Relaxed structures from a DFT study of interstitial Li at the coherent twin boundary on (111) in ZnTe (F-43m)

They can include metastable forms and reference structures, such as a clean host or a free molecule. Learned potentials proposed many of the starting structures, and made any amorphous part.

A guest at one site (LiTe120Zn120, charge +1), relaxed in r2SCAN:
241
Lattice="12.9704 -7.4884 0 0 14.9769 0 0 0 35.3345" pbc="T T T"
Zn 8.661 -0.007 0
Zn 4.325 7.503 0
Zn 12.959 7.482 0
Li 4.325 2.497 0.872
Te 6.486 -3.741 2.634
Te 10.811 -3.745 2.635
Te 4.324 0.008 2.626
Te 8.658 -0.005 2.636
Te 2.169 3.742 2.627
Te 6.479 3.741 2.626
Te 10.808 3.744 2.635
Te 0.003 7.488 2.634
Te 4.324 7.5 2.636
Te 8.646 7.488 2.634
Te 12.961 7.484 2.636
Te 2.162 11.236 2.634
Zn 8.648 -4.992 3.53
Zn 12.957 -5.009 3.528
Zn 6.509 -1.252 3.528
Zn 10.82 -1.253 3.534
Zn 8.662 2.48 3.527
Zn 10.799 6.235 3.534
Zn 2.17 6.263 3.528
Zn 6.479 6.262 3.527
Zn 0.001 9.985 3.53
Zn 4.325 9.998 3.533
Zn 2.14 13.725 3.528
Zn 4.324 2.496 3.651
Te 8.647 -4.991 6.166
Te 2.165 -1.248 6.163
Te 6.483 -1.248 6.163
Te 10.808 -1.246 6.168
Te 0.001 2.501 6.163
Te 4.324 2.497 6.231
Te 8.647 2.501 6.163
Te 2.16 6.24 6.163
Te 6.488 6.24 6.163
Te 10.81 6.242 6.169
Te 0.001 9.986 6.166
Te 4.324 9.985 6.168
Zn 10.808 -6.238 7.062
Zn 8.648 -2.497 7.061
Zn 12.968 -2.493 7.066
Zn 2.139 1.236 7.077
Zn 6.51 1.236 7.077
Zn 10.811 1.25 7.061
Zn 4.324 5.02 7.076
Zn 8.651 4.995 7.066
Zn 2.161 8.739 7.061
Zn 6.487 8.739 7.061
Zn 0 12.48 7.061
Zn 4.324 12.478 7.066
Te 10.809 -6.239 9.708
Te 4.324 -2.495 9.711
Te 8.646 -2.495 9.708
Te 2.159 1.247 9.719
Te 6.489 1.247 9.719
Te 10.808 1.25 9.708
Te 0 4.993 9.711
Te 4.324 4.997 9.718
Te 8.647 4.993 9.711
Te 2.162 8.737 9.708
Te 6.486 8.737 9.708
Te 0.001 12.482 9.708
Zn 8.647 -4.991 10.6
Zn 12.967 -4.99 10.606
Zn 6.486 -1.251 10.605
Zn 10.808 -1.246 10.6
Zn 4.324 2.497 10.603
Zn 8.651 2.498 10.606
Zn 2.159 6.244 10.605
Zn 6.488 6.244 10.606
Zn 10.81 6.242 10.601
Zn 0 9.986 10.6
Zn 4.324 9.984 10.6
Zn 2.161 13.726 10.606
Te 8.648 -4.991 13.239
Te 2.162 -1.248 13.243
Te 6.486 -1.248 13.242
Te 10.809 -1.247 13.239
Te 0 2.498 13.243
Te 4.324 2.497 13.241
Te 8.649 2.498 13.243
Te 2.162 6.242 13.243
Te 6.487 6.242 13.243
Te 10.81 6.242 13.239
Te 0.001 9.986 13.239
Te 4.324 9.985 13.239
Zn 6.486 -3.745 14.124
Zn 10.808 -3.742 14.124
Zn 0 0.001 14.125
Zn 4.324 0.001 14.124
Zn 8.648 0.001 14.125
Zn 2.162 3.746 14.125
Zn 6.486 3.746 14.125
Zn 10.811 3.746 14.125
Zn -0.001 7.49 14.124
Zn 4.324 7.49 14.125
Zn 8.649 7.49 14.125
Zn 2.162 11.232 14.124
Te 6.486 -3.744 16.767
Te 10.809 -3.743 16.768
Te 0.001 0.001 16.768
Te 4.324 0.001 16.768
Te 8.648 0.001 16.768
Te 2.163 3.745 16.768
Te 6.486 3.745 16.768
Te 10.81 3.745 16.768
Te 0 7.489 16.768
Te 4.324 7.49 16.768
Te 8.648 7.49 16.768
Te 2.162 11.233 16.768
Zn 10.809 -6.239 17.649
Zn 4.324 -2.496 17.647
Zn 8.647 -2.496 17.649
Zn 2.163 1.249 17.648
Zn 6.486 1.249 17.648
Zn 10.809 1.249 17.649
Zn 0 4.993 17.648
Zn 4.324 4.993 17.648
Zn 8.648 4.993 17.648
Zn 2.162 8.737 17.649
Zn 6.486 8.737 17.648
Zn 0.001 12.481 17.649
Te 10.81 -6.24 20.296
Te 4.325 -2.496 20.294
Te 8.648 -2.496 20.296
Te 2.163 1.249 20.295
Te 6.487 1.249 20.295
Te 10.81 1.248 20.296
Te 0.001 4.993 20.295
Te 4.325 4.993 20.295
Te 8.649 4.993 20.295
Te 2.163 8.737 20.296
Te 6.487 8.737 20.296
Te 0.001 12.481 20.296
Zn 8.648 -4.992 21.173
Zn 2.163 -1.248 21.171
Zn 6.486 -1.248 21.171
Zn 10.81 -1.248 21.173
Zn 0.001 2.497 21.172
Zn 4.325 2.497 21.172
Zn 8.648 2.497 21.172
Zn 2.163 6.241 21.171
Zn 6.487 6.241 21.171
Zn 10.81 6.241 21.173
Zn 0.001 9.985 21.173
Zn 4.325 9.985 21.173
Te 8.648 -4.992 23.824
Te 2.163 -1.248 23.822
Te 6.486 -1.248 23.821
Te 10.81 -1.248 23.824
Te 0.001 2.497 23.822
Te 4.325 2.497 23.823
Te 8.648 2.497 23.822
Te 2.162 6.241 23.822
Te 6.487 6.241 23.822
Te 10.809 6.24 23.824
Te 0.001 9.985 23.824
Te 4.325 9.985 23.823
Zn 6.487 -3.743 24.703
Zn 10.81 -3.744 24.703
Zn 0.002 0.001 24.7
Zn 4.325 0 24.7
Zn 8.647 0.001 24.699
Zn 2.162 3.745 24.7
Zn 6.487 3.745 24.7
Zn 10.81 3.744 24.703
Zn 0.002 7.489 24.703
Zn 4.325 7.488 24.699
Zn 8.648 7.489 24.703
Zn 2.162 11.233 24.703
Te 6.487 -3.743 27.368
Te 10.811 -3.745 27.368
Te 0.002 0.001 27.364
Te 4.325 -0.001 27.365
Te 8.648 0.001 27.364
Te 2.162 3.745 27.365
Te 6.488 3.745 27.365
Te 10.809 3.743 27.368
Te 0.003 7.489 27.368
Te 4.325 7.488 27.363
Te 8.647 7.489 27.368
Te 2.163 11.234 27.368
Zn 8.649 -4.992 28.244
Zn 2.162 -1.246 28.243
Zn 6.488 -1.246 28.242
Zn 10.81 -1.247 28.238
Zn 0.003 2.495 28.243
Zn 4.325 2.496 28.228
Zn 8.648 2.494 28.243
Zn 2.166 6.241 28.242
Zn 6.485 6.241 28.242
Zn 10.811 6.241 28.239
Zn 0.002 9.985 28.244
Zn 4.325 9.984 28.238
Te 8.648 -4.992 30.899
Te 2.161 -1.246 30.901
Te 6.489 -1.246 30.9
Te 10.805 -1.245 30.892
Te 0.002 2.494 30.901
Te 4.325 2.496 30.888
Te 8.648 2.494 30.901
Te 2.166 6.242 30.901
Te 6.484 6.241 30.901
Te 10.815 6.244 30.893
Te 0.001 9.985 30.899
Te 4.325 9.979 30.892
Zn 12.968 -2.493 31.746
Zn 8.652 4.995 31.746
Zn 4.325 12.476 31.746
Zn 10.807 -6.24 31.774
Zn 8.65 -2.498 31.774
Zn 10.813 1.248 31.774
Zn 2.169 1.252 31.757
Zn 6.48 1.252 31.757
Zn 4.325 4.985 31.757
Zn 2.162 8.74 31.774
Zn 6.488 8.74 31.774
Zn 0 12.479 31.774
Te 10.818 -6.234 34.43
Te 8.639 -2.492 34.429
Te 12.918 -2.464 34.408
Te 2.171 1.253 34.439
Te 6.479 1.253 34.438
Te 10.802 1.255 34.43
Te 4.325 4.983 34.439
Te 8.702 5.024 34.408
Te 2.162 8.727 34.429
Te 6.488 8.727 34.429
Te 4.325 12.419 34.408
Te 0.011 12.485 34.429
Zn 10.786 -3.749 35.329
Zn 4.325 -0.123 35.276
Zn 12.964 0.024 35.328
Zn 10.834 3.74 35.329
Zn 2.056 3.806 35.276
Zn 6.593 3.806 35.276
Zn 8.656 7.512 35.328
Zn 2.147 11.215 35.328
Zn 6.503 11.215 35.328

A guest at one site (LiTe120Zn120, charge +1), relaxed in r2SCAN:
241
Lattice="12.9704 -7.4884 0 0 14.9769 0 0 0 35.3345" pbc="T T T"
Te 6.486 -3.737 2.627
Te 10.809 -3.737 2.627
Te 0.001 0.007 2.627
Te 4.324 0.008 2.627
Te 8.648 0.007 2.627
Te 2.162 3.752 2.627
Te 6.486 3.752 2.627
Te 10.809 3.752 2.627
Te 0.001 7.496 2.627
Te 4.324 7.496 2.627
Te 8.648 7.496 2.627
Te 2.162 11.24 2.627
Zn 8.648 -4.985 3.504
Zn 2.162 -1.241 3.504
Zn 6.486 -1.24 3.504
Zn 10.809 -1.241 3.504
Zn 0.001 2.504 3.504
Zn 4.324 2.504 3.504
Zn 8.648 2.504 3.504
Zn 2.163 6.248 3.504
Zn 6.486 6.248 3.504
Zn 10.809 6.248 3.504
Zn 0.001 9.992 3.504
Zn 4.324 9.992 3.504
Te 8.647 -4.985 6.154
Te 2.163 -1.241 6.154
Te 6.486 -1.24 6.153
Te 10.809 -1.24 6.153
Te 0.001 2.504 6.154
Te 4.324 2.504 6.154
Te 8.648 2.503 6.153
Te 2.163 6.248 6.153
Te 6.486 6.248 6.153
Te 10.809 6.248 6.154
Te 0.001 9.992 6.154
Te 4.324 9.992 6.153
Zn 10.809 -6.233 7.032
Zn 4.325 -2.489 7.031
Zn 8.648 -2.489 7.033
Zn 2.163 1.256 7.032
Zn 6.486 1.256 7.033
Zn 10.809 1.256 7.033
Zn 0.001 5.001 7.031
Zn 4.324 5 7.033
Zn 8.647 4.999 7.031
Zn 2.163 8.744 7.033
Zn 6.486 8.744 7.033
Zn 0.001 12.488 7.032
Te 10.808 -6.233 9.696
Te 4.327 -2.49 9.694
Te 8.647 -2.488 9.696
Te 2.163 1.256 9.696
Te 6.486 1.255 9.696
Te 10.809 1.255 9.696
Te 0.001 5.003 9.694
Te 4.324 5 9.696
Te 8.645 4.998 9.694
Te 2.163 8.744 9.696
Te 6.485 8.744 9.696
Te 0.001 12.487 9.696
Zn 8.646 -4.984 10.572
Zn 2.165 -1.243 10.564
Zn 6.486 -1.24 10.573
Zn 10.808 -1.241 10.573
Zn 0 2.507 10.563
Zn 4.325 2.504 10.572
Zn 8.648 2.503 10.573
Zn 2.163 6.248 10.573
Zn 6.485 6.248 10.573
Zn 10.806 6.246 10.563
Zn 0 9.99 10.572
Zn 4.324 9.991 10.573
Te 8.644 -4.983 13.226
Te 2.176 -1.249 13.223
Te 6.487 -1.24 13.227
Te 10.808 -1.24 13.227
Te 0.001 2.52 13.223
Te 4.328 2.506 13.226
Te 8.647 2.502 13.227
Te 2.163 6.249 13.227
Te 6.485 6.248 13.227
Te 10.795 6.24 13.223
Te 0.001 9.988 13.226
Te 4.324 9.991 13.227
Zn 0.001 0.007 13.981
Zn 6.482 -3.735 14.103
Zn 10.799 -3.733 14.1
Zn 4.332 0.014 14.1
Zn 8.647 0.007 14.104
Zn 10.811 3.741 14.1
Zn 2.172 3.755 14.1
Zn 6.489 3.754 14.103
Zn 0.001 7.492 14.103
Zn 4.324 7.496 14.104
Zn 8.639 7.503 14.1
Zn 2.16 11.229 14.1
Te 0.001 0.007 16.71
Te 6.485 -3.736 16.758
Te 10.808 -3.726 16.757
Te 4.334 0.003 16.757
Te 8.648 0.007 16.759
Te 10.8 3.745 16.757
Te 2.163 3.763 16.757
Te 6.487 3.752 16.758
Te 0.001 7.494 16.758
Te 4.324 7.496 16.759
Te 8.637 7.491 16.757
Te 2.172 11.234 16.757
Zn 10.77 -6.21 17.615
Zn 4.328 -2.491 17.644
Zn 8.639 -2.486 17.639
Zn 10.811 1.247 17.639
Zn 2.202 1.278 17.615
Zn 6.492 1.261 17.639
Zn 0.001 5.004 17.644
Zn 4.332 5.002 17.639
Zn 8.643 4.997 17.644
Zn 2.16 8.735 17.639
Zn 6.479 8.75 17.639
Zn 0.001 12.443 17.615
Li 0.001 0.007 19.41
Te 10.766 -6.208 20.315
Te 4.333 -2.494 20.293
Te 8.646 -2.475 20.291
Te 10.798 1.248 20.291
Te 2.205 1.28 20.315
Te 6.498 1.25 20.291
Te 0.001 5.01 20.294
Te 4.325 5.013 20.291
Te 8.638 4.994 20.294
Te 2.173 8.736 20.291
Te 6.474 8.738 20.291
Te 0.001 12.438 20.315
Zn 8.549 -4.928 21.231
Zn 2.2 -1.263 21.22
Zn 6.484 -1.238 21.2
Zn 10.808 -1.243 21.2
Zn 0 2.547 21.22
Zn 8.65 2.503 21.2
Zn 4.423 2.561 21.231
Zn 2.164 6.245 21.2
Zn 6.487 6.25 21.2
Zn 10.771 6.226 21.22
Zn 0.001 9.878 21.231
Zn 4.321 9.992 21.2
Te 8.648 -4.985 23.849
Te 2.163 -1.241 23.844
Te 6.488 -1.242 23.835
Te 10.809 -1.238 23.835
Te 0.001 2.504 23.844
Te 4.324 2.503 23.849
Te 8.645 2.502 23.835
Te 6.483 6.246 23.835
Te 10.809 6.247 23.844
Te 2.162 6.251 23.835
Te 0.001 9.992 23.849
Te 4.327 9.99 23.835
Zn 6.481 -3.734 24.739
Zn 10.81 -3.727 24.736
Zn 0 0.007 24.738
Zn 4.332 0.002 24.736
Zn 8.647 0.007 24.735
Zn 10.8 3.747 24.736
Zn 2.162 3.762 24.736
Zn 6.491 3.754 24.739
Zn 0 7.49 24.739
Zn 4.324 7.496 24.735
Zn 8.639 7.49 24.736
Zn 2.171 11.235 24.736
Te 6.485 -3.736 27.382
Te 10.809 -3.736 27.38
Te 0.001 0.008 27.381
Te 4.325 0.008 27.38
Te 8.648 0.008 27.38
Te 2.163 3.752 27.38
Te 6.487 3.752 27.382
Te 10.809 3.751 27.38
Te 0.001 7.495 27.382
Te 4.324 7.496 27.38
Te 8.647 7.496 27.38
Te 2.163 11.24 27.38
Zn 8.647 -4.984 28.272
Zn 2.163 -1.241 28.272
Zn 6.487 -1.24 28.273
Zn 10.808 -1.24 28.273
Zn 0.001 2.505 28.272
Zn 4.325 2.504 28.272
Zn 8.648 2.503 28.273
Zn 2.164 6.248 28.273
Zn 6.485 6.249 28.273
Zn 10.808 6.247 28.272
Zn 0.001 9.991 28.272
Zn 4.324 9.991 28.273
Te 8.648 -4.985 30.909
Te 2.162 -1.241 30.909
Te 6.486 -1.24 30.91
Te 10.809 -1.241 30.91
Te 0.001 2.504 30.909
Te 4.324 2.504 30.909
Te 8.648 2.504 30.91
Te 2.163 6.248 30.91
Te 6.486 6.248 30.91
Te 10.809 6.248 30.909
Te 0.001 9.992 30.909
Te 4.324 9.992 30.91
Zn 10.809 -6.233 31.793
Zn 4.324 -2.489 31.793
Zn 8.647 -2.489 31.793
Zn 2.163 1.256 31.793
Zn 6.486 1.256 31.793
Zn 10.81 1.255 31.793
Zn 0.001 5 31.793
Zn 4.324 5 31.793
Zn 8.648 5 31.793
Zn 2.162 8.744 31.793
Zn 6.486 8.744 31.793
Zn 0.001 12.488 31.793
Te 10.809 -6.233 34.435
Te 4.324 -2.489 34.435
Te 8.648 -2.489 34.435
Te 2.162 1.256 34.435
Te 6.486 1.256 34.435
Te 10.809 1.256 34.435
Te 0.001 5 34.435
Te 4.324 5 34.435
Te 8.648 5 34.435
Te 2.162 8.744 34.435
Te 6.486 8.744 34.435
Te 0.001 12.488 34.435
Zn 6.486 -3.737 35.316
Zn 10.809 -3.737 35.316
Zn 0.001 0.008 35.316
Zn 4.324 0.008 35.316
Zn 8.648 0.008 35.315
Zn 2.162 3.752 35.316
Zn 6.486 3.752 35.316
Zn 10.81 3.752 35.316
Zn 0.001 7.496 35.316
Zn 4.324 7.496 35.316
Zn 8.648 7.496 35.316
Zn 2.162 11.24 35.316

A guest at one site (LiTe120Zn120, charge +1), relaxed in r2SCAN:
241
Lattice="12.9704 -7.4884 0 0 14.9769 0 0 0 35.3345" pbc="T T T"
Te 12.969 -7.486 2.629
Te 6.485 -3.744 2.628
Te 10.811 -3.748 2.629
Te 4.325 0.003 2.629
Te 8.642 0.003 2.619
Te 2.162 3.744 2.62
Te 6.483 3.741 2.629
Te 10.809 3.744 2.627
Te 0.004 7.488 2.629
Te 4.32 7.488 2.629
Te 8.652 7.491 2.62
Te 2.162 11.227 2.619
Zn 6.487 -1.25 3.501
Zn 10.805 -1.246 3.475
Zn 0.007 2.5 3.491
Zn 4.317 2.5 3.491
Zn 8.649 2.496 3.501
Zn 2.162 6.232 3.491
Zn 6.489 6.243 3.475
Zn 10.807 6.239 3.5
Zn 0 9.986 3.5
Zn 4.324 9.987 3.501
Zn 8.645 9.984 3.5
Zn 2.162 13.724 3.475
Te 10.761 -1.221 6.136
Te 6.532 6.268 6.136
Te 2.161 13.674 6.136
Te 8.657 -4.986 6.156
Te 6.475 -1.242 6.156
Te 0.01 2.502 6.172
Te 4.312 2.503 6.172
Te 8.636 2.502 6.156
Te 2.161 6.228 6.172
Te 10.818 6.246 6.155
Te 0 9.974 6.155
Te 4.323 9.974 6.156
Zn 12.876 -2.442 7.01
Zn 2.162 1.139 7.01
Zn 4.417 5.048 7.011
Zn 8.625 -2.499 7.051
Zn 6.491 1.245 7.066
Zn 10.8 1.269 7.051
Zn 8.669 4.989 7.051
Zn 12.956 4.975 7.051
Zn 2.161 8.745 7.065
Zn 10.801 8.733 7.065
Zn 6.493 8.758 7.051
Zn 4.337 12.464 7.051
Li 2.161 3.745 8.178
Te 4.331 -2.498 9.705
Te 8.64 -2.501 9.705
Te 12.96 -2.49 9.706
Te 2.161 1.238 9.707
Te 6.492 1.245 9.715
Te 10.81 1.257 9.705
Te 4.332 4.998 9.707
Te 8.652 4.987 9.705
Te 12.961 4.991 9.705
Te 2.161 8.746 9.714
Te 6.482 8.746 9.705
Te 10.801 8.733 9.714
Zn 8.644 -4.992 10.615
Zn 12.945 -5.005 10.625
Zn 6.486 -1.249 10.615
Zn 10.752 -1.215 10.619
Zn 4.347 2.482 10.625
Zn 8.649 2.497 10.615
Zn 12.968 2.499 10.615
Zn 10.807 6.239 10.615
Zn 2.16 6.27 10.625
Zn 6.54 6.273 10.619
Zn 4.324 9.988 10.615
Zn 2.161 13.665 10.619
Te 2.161 -1.242 13.245
Te 6.488 -1.249 13.248
Te 10.813 -1.25 13.245
Te 0 2.498 13.25
Te 4.322 2.498 13.25
Te 8.65 2.496 13.248
Te 2.161 6.24 13.25
Te 6.48 6.239 13.245
Te 10.805 6.24 13.248
Te -0.001 9.989 13.248
Te 4.323 9.989 13.248
Te 8.643 9.984 13.248
Zn 6.485 -3.743 14.142
Zn 10.803 -3.747 14.137
Zn 4.329 -0.002 14.138
Zn 8.648 0 14.138
Zn 2.161 3.745 14.141
Zn 6.49 3.742 14.137
Zn 10.808 3.745 14.141
Zn 0 7.496 14.137
Zn 4.322 7.496 14.137
Zn 8.645 7.489 14.138
Zn 12.964 7.487 14.137
Zn 2.161 11.235 14.138
Te 6.485 -3.743 16.777
Te 10.809 -3.744 16.773
Te 0 0.001 16.773
Te 4.324 0.001 16.774
Te 8.649 0 16.774
Te 2.162 3.745 16.776
Te 6.485 3.745 16.774
Te 10.809 3.745 16.777
Te 0 7.489 16.773
Te 4.323 7.489 16.774
Te 8.645 7.488 16.774
Te 2.162 11.236 16.774
Zn 10.807 -6.24 17.661
Zn 4.324 -2.495 17.663
Zn 8.647 -2.496 17.663
Zn 2.162 1.248 17.662
Zn 6.487 1.248 17.661
Zn 10.809 1.249 17.663
Zn -0.001 4.994 17.662
Zn 4.324 4.994 17.662
Zn 8.647 4.993 17.663
Zn 2.162 8.739 17.661
Zn 6.485 8.737 17.663
Zn 0 12.482 17.663
Te 10.809 -6.24 20.301
Te 4.324 -2.495 20.303
Te 8.648 -2.496 20.303
Te 2.162 1.249 20.302
Te 6.486 1.248 20.301
Te 10.809 1.248 20.303
Te 0 4.993 20.302
Te 4.324 4.993 20.302
Te 8.647 4.993 20.303
Te 2.162 8.738 20.301
Te 6.485 8.737 20.303
Te 0 12.482 20.303
Zn 8.647 -4.992 21.186
Zn 2.162 -1.247 21.187
Zn 6.486 -1.248 21.186
Zn 10.809 -1.248 21.187
Zn 0 2.496 21.185
Zn 4.324 2.496 21.185
Zn 8.647 2.496 21.186
Zn 2.162 6.241 21.185
Zn 6.485 6.241 21.187
Zn 10.809 6.241 21.186
Zn 0.001 9.985 21.186
Zn 4.323 9.985 21.186
Te 8.648 -4.992 23.829
Te 2.162 -1.248 23.829
Te 6.486 -1.248 23.829
Te 10.809 -1.248 23.829
Te 0 2.496 23.828
Te 4.324 2.496 23.828
Te 8.647 2.496 23.829
Te 2.162 6.241 23.828
Te 6.486 6.24 23.83
Te 10.809 6.241 23.829
Te 0.001 9.985 23.829
Te 4.324 9.985 23.829
Zn 6.486 -3.744 24.715
Zn 10.809 -3.744 24.715
Zn 0 0 24.715
Zn 4.324 0 24.715
Zn 8.648 0 24.715
Zn 2.162 3.744 24.714
Zn 6.486 3.744 24.715
Zn 10.809 3.744 24.715
Zn 0.001 7.489 24.715
Zn 4.324 7.489 24.715
Zn 8.647 7.488 24.715
Zn 2.162 11.233 24.715
Te 6.486 -3.744 27.371
Te 10.809 -3.744 27.372
Te 0.001 0 27.372
Te 4.324 0 27.372
Te 8.648 0 27.372
Te 2.163 3.744 27.37
Te 6.486 3.744 27.372
Te 10.809 3.744 27.371
Te 0.001 7.489 27.372
Te 4.324 7.489 27.372
Te 8.648 7.488 27.372
Te 2.163 11.233 27.372
Zn 8.647 -4.992 28.254
Zn 2.163 -1.248 28.253
Zn 6.486 -1.248 28.254
Zn 10.809 -1.248 28.253
Zn 0.001 2.496 28.252
Zn 4.324 2.496 28.253
Zn 8.648 2.496 28.254
Zn 2.163 6.24 28.253
Zn 6.486 6.24 28.254
Zn 10.809 6.24 28.254
Zn 0.001 9.985 28.254
Zn 4.324 9.985 28.254
Te 8.647 -4.993 30.903
Te 2.162 -1.249 30.902
Te 6.487 -1.249 30.903
Te 10.809 -1.248 30.902
Te 0.001 2.496 30.901
Te 4.324 2.496 30.901
Te 8.648 2.495 30.903
Te 2.162 6.24 30.901
Te 6.486 6.24 30.903
Te 10.808 6.24 30.903
Te 0.001 9.985 30.903
Te 4.324 9.985 30.903
Zn 10.81 -6.241 31.774
Zn 4.325 -2.495 31.778
Zn 8.648 -2.497 31.778
Zn 2.162 1.247 31.775
Zn 6.486 1.248 31.774
Zn 10.811 1.248 31.778
Zn 0 4.992 31.775
Zn 4.325 4.992 31.775
Zn 8.647 4.991 31.778
Zn 2.162 8.736 31.774
Zn 6.485 8.736 31.778
Zn 0 12.481 31.777
Te 10.809 -6.241 34.428
Te 4.325 -2.495 34.432
Te 8.648 -2.498 34.432
Te 2.162 1.247 34.43
Te 6.485 1.248 34.428
Te 10.811 1.247 34.432
Te 0 4.992 34.43
Te 4.325 4.992 34.43
Te 8.646 4.99 34.432
Te 2.162 8.736 34.428
Te 6.484 8.736 34.433
Te 0 12.482 34.432
Zn 6.486 -3.744 35.305
Zn 10.811 -3.747 35.303
Zn -0.001 0.002 35.303
Zn 4.325 0.002 35.303
Zn 8.647 0 35.298
Zn 2.162 3.744 35.292
Zn 6.484 3.742 35.303
Zn 10.809 3.744 35.304
Zn 0.003 7.488 35.303
Zn 4.321 7.488 35.303
Zn 8.648 7.488 35.298
Zn 2.162 11.232 35.298
